Relaxed structures: amorphous Zr72Si28 oxynitride with 32% N

A learned potential made each cell by melting and quenching, and DFT then relaxed it at 0 K.

A cell of the glass, with its volume free (N20O42Si10Zr26), relaxed in r2SCAN+rVV10:
98
Lattice="10.6085 0 0 0 10.6085 0 0 0 10.6085" pbc="T T T"
O 8.24 3.991 0.004
Zr 3.103 7.458 0.023
O 0.299 3.632 0.137
O 3.633 9.761 0.224
O 6.304 1.067 0.266
N 2.468 5.456 0.257
Si 0.794 5.228 0.4
Zr 8.55 0.003 0.845
Si 9.437 3.148 0.751
O 1.139 8.014 0.753
Si 2.752 0.28 1.071
O 4.775 6.855 1.126
Zr 6.796 7.271 1.167
O 5.583 3.262 1.384
Zr 4.153 4.825 1.375
Si 5.529 1.654 1.606
O 7.251 9.224 1.696
O 3.953 1.236 1.852
O 0.345 5.458 1.973
O 8.106 6.166 2.026
Si 1.377 8.507 2.293
N 1.756 10.223 2.284
N 9.197 3.174 2.393
O 9.133 0.438 2.705
N 2.852 3.772 2.656
O 6.438 1.26 2.843
N 2.532 7.363 2.833
O 4.516 9.563 3.236
Zr 9.281 5.106 3.302
O 0.049 8.556 3.293
O 4.73 5.564 3.399
Zr 6.422 9.753 3.526
Zr 2.017 5.47 3.653
O 6.316 7.667 3.669
Zr 0.223 0.001 3.788
Zr 8.195 2.154 3.978
Zr 3.209 2.324 4.016
O 7.168 4.228 3.971
Zr 4.087 7.811 4.127
Si 5.662 4.72 4.446
O 0.288 6.026 4.416
O 4.88 3.285 4.732
O 1.519 1.349 4.809
O 7.311 0.318 4.869
O 9.637 1.147 5.143
N 9.535 3.705 5.056
O 8.6 6.307 5.129
O 2.079 3.738 5.261
Zr 10.282 7.758 5.383
O 2.86 8.788 5.518
N 3.045 6.189 5.619
O 5.524 8.937 5.628
O 0.503 9.689 5.591
N 4.126 0.907 5.732
Zr 7.036 7.427 5.73
O 8.542 8.86 5.684
N 6.032 5.534 5.905
O 7.308 2.503 6.006
Zr 0.215 2.568 6.145
Zr 8.001 4.455 6.252
Si 2.762 4.726 6.44
Si 4.924 10.192 6.513
Zr 2.137 0.08 6.628
Zr 8.269 0.229 6.678
Zr 5.385 2.308 6.751
N 0.422 7.229 7.227
Zr 2.698 7.654 7.231
N 4.063 3.983 7.253
N 6.241 0.25 7.426
O 9.497 4.952 7.643
O 9.613 1.608 7.652
N 1.724 1.86 7.746
N 1.654 4.733 7.745
N 3.769 9.694 7.726
N 7.17 7.065 7.818
Si 0.333 5.716 8.037
Zr 5.447 5.584 8.102
N 6.956 4.058 8.206
O 0.81 9.994 8.197
O 8.575 9.469 8.284
O 4.089 6.942 8.673
N 4.738 1.965 8.877
Zr 2.947 3.187 8.878
Si 7.522 8.366 8.861
O 1.978 8.016 9.108
Zr 0.313 0.997 9.277
Zr 4.955 10.524 9.257
Zr 8.36 5.582 9.371
Zr 0.03 8.402 9.439
N 10.544 6.038 9.715
O 6.301 8.993 9.726
Zr 6.239 3.156 9.879
O 4.584 4.332 9.883
O 8.456 7.662 10.075
O 6.53 5.907 10.176
O 9.223 1.742 10.548
O 2.058 1.279 10.563
N 10.167 10.015 10.563

A cell of the glass, with its volume free (N20O42Si10Zr26), relaxed in r2SCAN+rVV10:
98
Lattice="10.9847 0 0 0 10.9847 0 0 0 10.9847" pbc="T T T"
O 6.447 4.727 -0.001
O 5.805 1.809 0.083
O 9.073 3.637 0.131
O 10.279 9.231 0.235
O 7.782 9.414 0.172
Zr 6.142 10.748 0.231
Zr 0.864 1.785 0.396
O 1.525 3.879 0.377
O 4 3.444 0.69
O 4.188 6.116 0.746
Si 7.858 4.471 0.813
Zr 6.101 6.744 0.923
Zr 1.165 8.722 1.168
O 8.195 6.007 1.27
N 1.598 0.253 1.534
Zr 8.883 1.842 1.697
Zr 2.972 4.988 1.754
O 7.294 0.288 1.91
O 5.595 8.5 1.904
Zr 8.976 9.71 1.855
Zr 5.324 2.545 2.018
N 7.401 3.331 2.022
N 4.583 0.482 2.155
N 0.921 6.838 2.177
N 2.915 9.108 2.31
N 10.858 2.242 2.404
Si 3.017 10.828 2.388
O 10.937 9.394 2.756
Si 4.302 8.358 2.913
O 4.295 4.09 3.04
Zr 9.963 6.663 2.972
O 9.318 0.341 3.136
N 8.527 8.281 3.205
N 3.795 6.79 3.338
Zr 0.398 0.301 3.376
O 9.498 4.752 3.512
O 6.505 5.697 3.497
O 1.712 4.31 3.713
Zr 5.852 0.052 3.857
O 2.464 0.24 3.944
N 6.176 2.159 4.033
Zr 7.569 4.022 4.059
Zr 10.811 3.31 4.161
Zr 1.831 7.277 4.162
O 4.647 9.268 4.268
Zr 4.813 5.507 4.568
Si 8.48 9.005 4.713
N 10.799 6.943 4.824
O 8.969 2.71 4.945
O 7.463 10.26 4.874
O 0.09 1.375 5.173
Si 2.253 4.375 5.291
O 1.586 8.92 5.418
O 9.808 9.824 5.389
O 4.76 0.507 5.509
N 2.507 5.993 5.738
N 3.766 3.777 5.835
Zr 3.116 10.338 5.772
Zr 8.864 0.865 5.872
Zr 5.471 2.416 5.925
N 6.649 4.261 5.907
O 8.288 7.864 5.878
O 0.941 3.658 6.025
Zr 10.809 8.252 6.334
O 5.238 6.365 6.525
N 7.12 1.325 6.781
N 2.339 0.778 7.03
Si 6.451 5.376 7.129
Zr 0.722 1.924 7.245
Zr 3.589 5.236 7.524
Si 7.812 7.897 7.453
O 6.447 8.698 7.65
O 3.741 9.653 7.6
N 9.863 1.004 7.772
O 7.65 6.29 7.759
O 0.81 7.88 8.003
O 9.083 8.642 8.168
O 5.505 4.759 8.332
Si 6.782 1.404 8.405
O 5.09 1.723 8.459
O 3.3 7.042 8.558
Zr 3.43 0.417 8.743
Zr 4.87 8.42 8.815
O 7.337 2.848 9.014
N 3.108 3.869 9.028
N 0.317 3.094 9.113
Si 1.746 7.243 9.128
N 7.317 0.188 9.446
Zr 9.362 2.406 9.393
O 1.21 5.739 9.443
Si 1.554 4.145 9.702
Zr 9.081 10.132 9.694
O 1.995 0.918 9.906
Zr 5.085 3.447 9.924
O 4.588 10.062 10.019
O 6.027 7.52 10.157
O 1.932 8.213 10.375
N 9.819 1.025 10.928

A cell of the glass, with its volume free (N20O42Si10Zr26), relaxed in r2SCAN+rVV10:
98
Lattice="10.8327 0 0 0 10.8327 0 0 0 10.8327" pbc="T T T"
N 5.836 8.103 0.219
Si 9.267 3.042 0.447
O 7.628 3.099 0.447
Zr 1.272 4.403 0.366
N 1.389 2.253 0.539
O 4.984 0.012 0.585
N 3.327 4.575 0.736
Zr 3.451 1.683 0.866
O 9.978 4.366 1.067
N 2.383 10.577 1.125
O 9.707 7.327 1.21
Si 8.88 0.217 1.358
Zr 7.317 7.244 1.428
O 9.517 1.787 1.585
N 5.338 2.42 1.603
Zr 6.181 4.242 1.601
N 10.262 10.158 1.569
O 1.2 6.09 1.891
Zr 0.683 8.373 2.03
O 7.392 10.786 1.988
O 2.893 8.042 2.135
Zr 0.692 0.855 2.152
N 5.428 6.244 2.363
O 8.013 5.471 2.496
Zr 3.347 5.955 2.538
Zr 10.181 5.585 2.78
O 3.381 1.219 2.885
Zr 3.375 9.904 2.882
N 7.473 8.179 3.197
O 0.425 3.995 3.311
N 1.374 9.837 3.39
O 5.368 9.423 3.475
Si 6.958 10.159 3.474
N 6.636 3.628 3.624
Zr 5.21 2.201 3.7
O 3.647 4.097 3.812
N 10.401 7.596 3.768
Si 7.574 4.912 4.097
Si 8.905 8.431 4.139
Zr 5.59 7.366 4.199
N 8.54 10.096 4.214
O 6.311 0.665 4.267
N 0.19 1.241 4.373
O 3.603 6.772 4.456
O 9.165 4.834 4.64
Si 1.085 10.674 4.8
Zr 10.715 3.213 5.048
N 6.839 6.026 5.13
O 2.695 0.008 5.23
Si 3.262 3.829 5.378
O 3.956 2.3 5.648
Zr 9.25 0.417 5.731
O 1.741 3.487 5.72
O 8.87 7.9 5.715
O 8.826 2.376 5.857
N 0.106 9.844 5.891
Zr 0.182 7.616 5.977
O 4.851 8.237 6.123
N 1.463 6.093 6.226
Si 3.237 1 6.429
O 3.926 4.828 6.457
Zr 3.384 6.814 6.627
Zr 7.988 6.364 6.806
O 7.638 10.396 6.853
O 4.467 0.273 7.121
O 10.565 3.596 7.227
Zr 5.813 9.687 7.217
O 1.806 8.403 7.318
O 1.93 1.174 7.371
O 10.028 6.584 7.61
O 6.814 7.648 7.772
N 9.969 0.768 7.91
Zr 8.683 2.923 7.922
O 7.752 4.683 7.855
Zr 0.773 5.105 7.876
Zr 0.653 10.032 7.891
O 4.206 6.272 8.614
O 7.314 1.727 8.767
Zr 8.397 10.561 8.771
O 9.854 9.067 8.865
N 1.997 3.859 9.142
Zr 0.872 2.043 9.173
N 6.164 10.106 9.2
Zr 6.071 6.792 9.478
O 1.541 0.001 9.564
Zr 3.992 4.344 9.621
N 9.915 2.903 9.737
O 0.459 5.845 9.833
O 4.547 2.337 9.886
O 3.603 9.197 9.916
Zr 10.018 7.337 10.013
O 8.073 6.788 10.178
O 5.871 5.022 10.417
Si 5.152 9.518 10.435
Zr 6.327 1.464 10.564
Si 2.179 9.681 10.558
O 8.311 0.377 10.675
O 1.079 8.467 10.682

A cell of the glass, with its volume free (N20O44Si11Zr26), relaxed in r2SCAN+rVV10:
101
Lattice="10.8741 0 0 0 10.8741 0 0 0 10.8741" pbc="T T T"
O 0.296 1.048 0.23
O 10.632 6.506 0.346
Zr 3.929 10.698 0.317
O 6.372 4.472 0.424
O 2.39 7.238 0.493
Zr 7.014 2.007 0.602
O 8.946 4.521 0.575
O 10.787 9.206 0.827
O 5.021 6.654 1.038
O 9.084 2.056 1.091
Zr 1.824 5.214 1.076
N 7.489 0.175 1.277
Zr 9.659 10.771 1.263
N 0.33 3.825 1.382
O 7.056 8.496 1.395
Si 6.131 5.628 1.587
O 2.539 10.212 1.74
Zr 9.77 5.74 2.114
O 7.585 6.141 2.112
O 4.913 10.576 2.202
O 6.198 2.252 2.492
O 2.921 4.779 2.656
O 0.808 6.359 2.659
O 5.436 4.929 2.848
O 10.593 0.678 2.966
Zr 10.455 2.736 2.97
Si 3.487 10.122 3.052
O 8.63 9.835 3.226
Zr 6.861 0.325 3.291
Zr 7.586 7.931 3.318
O 9.535 7.38 3.384
Zr 3.706 6.354 3.532
N 3.582 8.542 3.693
O 9.426 4.423 3.752
Zr 5.363 3.345 4.062
O 5.594 7.135 4.085
O 1.019 3.056 4.162
O 3.43 0.237 4.306
Zr 0.468 7.429 4.45
N 6.377 9.527 4.512
N 8.328 1.352 4.651
O 3.631 2.76 4.693
Si 4.968 8.581 4.682
Zr 9.821 10.692 4.679
O 2.116 6.274 4.976
O 7.674 6.513 5.02
O 5.834 1.458 5.191
O 4.413 5.121 5.19
N 0.548 9.318 5.175
Zr 2.209 4.145 5.342
O 6.898 3.716 5.438
Zr 9.013 5.045 5.741
Si 7.328 2.102 5.821
O 0.244 0.794 6.118
Zr 3.728 1.184 6.11
Zr 5.895 6.186 6.138
O 10.318 6.711 6.058
N 0.188 4.346 6.332
N 5.024 8.217 6.357
O 8.795 9.854 6.429
Si 1.07 10.223 6.521
Zr 6.8 9.741 6.639
O 2.205 2.483 6.713
O 8.799 3.08 6.836
N 2.711 10.339 6.878
Zr 0.196 2.491 7.274
O 7.663 5.794 7.309
N 7.157 1.337 7.48
O 2.531 4.939 7.466
Zr 0.743 5.899 7.624
O 5.188 10.656 7.62
N 4.543 2.291 7.94
Zr 3.825 8.999 7.937
O 0.355 9.908 7.962
Si 8.309 2.335 8.252
N 7.329 8.507 8.303
Zr 9.418 9.213 8.359
Si 5.666 1.186 8.458
N 5.436 6.422 8.46
Si 7.098 6.803 8.541
O 9.687 1.632 8.714
O 2.548 7.624 8.729
Zr 3.041 3.417 8.767
N 10.493 7.513 8.906
N 1.236 2.354 9.145
N 10.574 4.784 9.115
N 7.795 3.173 9.601
N 8.082 6.222 9.832
Si 9.855 6.199 9.791
O 4.685 9.114 10.038
O 2.116 10.32 9.964
N 5.89 0.765 10.111
Zr 4.028 6.578 10.052
O 8.818 10.042 10.098
Si 1.625 1.048 10.173
N 3.143 4.792 10.328
Si 7.731 4.656 10.381
Zr 1.093 8.385 10.399
Zr 10.304 3.016 10.504
O 3.08 1.602 10.748
Zr 6.896 9.609 10.684

A cell of the glass, with its volume free (N20O42Si10Zr26), relaxed in r2SCAN+rVV10:
98
Lattice="10.6501 0 0 0 10.6501 0 0 0 10.6501" pbc="T T T"
Zr 3.627 1.427 0.201
N 1.949 8.362 0.323
O 3.542 3.477 0.403
O 10.638 2.462 0.516
O 3.178 6.048 0.606
Zr 6.199 10.035 0.737
O 7.515 1.055 0.841
Si 0.886 1.044 0.876
N 10.479 10.396 0.915
Zr 1.104 6.591 0.959
O 8.034 8.844 1.024
O 4.994 8.357 1.097
Si 8.191 5.28 1.185
Si 9.651 8.962 1.165
N 8.323 3.568 1.433
O 9.828 5.602 1.353
N 5.048 1.099 1.61
N 2.239 1.359 1.875
Zr 3.506 4.631 2.071
O 1.467 4.674 2.107
N 10.392 7.97 2.345
O 5.656 3.879 2.391
Zr 6.791 2.161 2.549
Zr 10.314 3.711 2.454
N 7.591 5.916 2.646
O 4.892 6.132 2.619
Si 6.175 5.259 3.14
Zr 4.448 8.05 3.128
O 3.093 9.568 3.127
O 5.976 9.632 3.101
Zr 3.718 0.822 3.287
O 2.463 6.943 3.29
O 8.294 0.243 3.571
O 10.283 2.057 3.745
Zr 9.203 6.694 3.668
Zr 1.209 8.802 3.653
O 3.571 4.162 4.11
O 5.567 1.476 4.154
O 7.662 2.925 4.215
N 10.17 4.823 4.197
Si 7.168 9.838 4.214
O 7.881 8.357 4.347
Si 9.672 0.688 4.483
O 6.029 5.251 4.761
O 0.285 7.294 4.785
N 0.183 10.155 4.77
O 2.729 1.115 5.037
Zr 1.701 5.615 4.984
O 5.009 7.819 5.056
Si 4.644 4.611 5.372
O 1.441 3.716 5.623
O 2.323 8.691 5.612
Zr 10.043 3.276 5.712
Zr 6.715 2.047 5.756
O 8.517 6.583 5.786
N 9.042 1.345 5.949
N 6.781 10.195 5.854
N 3.56 5.64 6.131
Zr 6.739 7.915 6.192
N 5.023 3.225 6.26
Zr 3.05 2.604 6.437
O 8.398 4.101 6.588
Zr 1.817 10.394 6.588
Zr 10.298 7.871 6.665
Zr 3.455 7.512 6.902
O 1.018 1.628 7.016
N 1.245 6.468 7.049
Si 8.348 5.618 7.132
O 3.675 0.743 7.324
O 8.357 8.605 7.417
Zr 8.593 0.066 7.5
O 5.22 8.518 7.541
N 0.051 9.655 7.66
O 6.859 1.238 7.873
O 0.037 4.02 7.857
N 6.928 6.18 7.882
Zr 5.36 10.485 8.029
Si 0.394 5.584 8.242
N 9.534 6.366 8.18
O 2.569 9.105 8.321
O 2.651 3.236 8.452
Zr 0.768 2.327 8.816
O 3.723 6.743 8.804
O 9.564 1.338 8.899
O 7.731 3.737 9.23
Si 6.78 5.082 9.236
O 5.289 4.538 9.406
O 7.091 9.563 9.378
Zr 3.377 4.87 9.481
Zr 8.116 7.737 9.457
Zr 0.88 9.548 9.621
O 1.128 5.517 9.716
N 1.687 0.826 9.97
N 4.611 10.352 9.959
Zr 3.735 8.293 10.128
O 10.002 8.116 10.331
Zr 8.509 2.336 10.381
N 7.436 6.028 10.51

A cell of the glass, with its volume free (N20O42Si10Zr26), relaxed in r2SCAN+rVV10:
98
Lattice="10.7406 0 0 0 10.7406 0 0 0 10.7406" pbc="T T T"
Zr 8.446 7.228 0.01
O 0.52 1.563 0.056
Si 6.419 4.475 0.099
Si 0.324 3.197 0.211
O 7.89 5.178 0.235
O 5.15 5.535 0.171
N 4.281 8.538 0.739
O 3.984 0.975 0.869
O 1.772 3.761 0.912
O 1.894 7.084 0.989
N 1.598 9.818 0.975
O 9.8 8.692 1.186
N 6.546 3.402 1.431
N 9.055 0.829 1.536
N 7.116 7.812 1.46
N 10.042 3.457 1.616
Zr 6.9 1.21 1.667
Si 5.637 8.557 1.733
O 3.873 3.928 2.015
O 9.373 6.289 2.094
Zr 8.257 4.528 2.274
Zr 0.709 5.948 2.255
Zr 2.725 8.536 2.313
O 6.109 10.089 2.321
Zr 10.622 10.217 2.287
Si 3.835 1.064 2.479
Si 2.344 3.496 2.502
Si 9.646 2.088 2.607
N 2.438 1.881 2.91
O 5.242 1.67 3.104
Zr 8.399 7.914 3.206
O 4.772 8.065 3.155
O 6.628 5.419 3.342
N 8.126 2.492 3.353
Zr 5.429 3.758 3.407
O 3.667 10.447 3.418
N 1.569 4.565 3.498
N 1.427 7.194 3.655
O 1.366 9.664 3.663
N 10.581 1.252 3.786
N 9.503 9.466 3.945
O 4.23 4.955 4.509
O 6.84 8.281 4.48
Zr 5.505 9.869 4.455
Zr 1.789 0.744 4.618
O 8.736 4.613 4.676
O 9.495 6.976 4.701
Zr 5.464 6.639 4.85
O 7.029 0.263 4.905
Si 8.058 3.168 4.929
Zr 2.368 5.778 5.117
Zr 0.321 8.322 5.08
Zr 8.95 0.357 5.158
O 6.47 3.268 5.319
N 3.757 7.377 5.611
O 2.945 1.768 5.828
O 8.916 2.293 5.998
Zr 8.67 5.957 6.335
N 1.316 9.965 6.316
O 4.588 9.953 6.312
O 1.316 7.123 6.483
N 6.598 6.48 6.573
O 1.892 4.587 6.751
Zr 2.926 8.508 7.113
O 10.26 5.159 7.231
O 9.393 7.774 7.151
N 9.448 10.474 7.157
O 4.445 3.695 7.28
O 0.615 1.696 7.413
Zr 2.671 2.899 7.403
Si 0.389 0.048 7.494
O 7.996 4.222 7.486
Zr 6.27 3.161 7.556
O 7.1 9.039 7.658
O 6.2 1.213 7.779
Si 8.762 9.079 7.829
Zr 9.822 3.24 7.908
Si 6.344 7.454 7.916
Zr 5.308 10.278 8.147
N 4.806 8.006 8.377
Zr 1.034 5.821 8.523
O 3.413 10.43 8.774
N 2.053 7.786 8.969
O 0.626 10.353 9.095
O 8.816 2.087 9.188
O 7.243 6.975 9.179
O 2.961 2.323 9.408
N 2.854 5.239 9.43
N 0.214 3.986 9.473
O 9.031 9.117 9.475
O 5.889 3.594 9.577
O 10.412 6.725 10.004
Zr 3.821 7.125 10.017
Zr 9.056 0.478 10.184
Zr 2.385 0.519 10.318
Zr 0.669 8.48 10.295
Zr 3.721 3.903 10.489
O 7.084 0.449 10.572
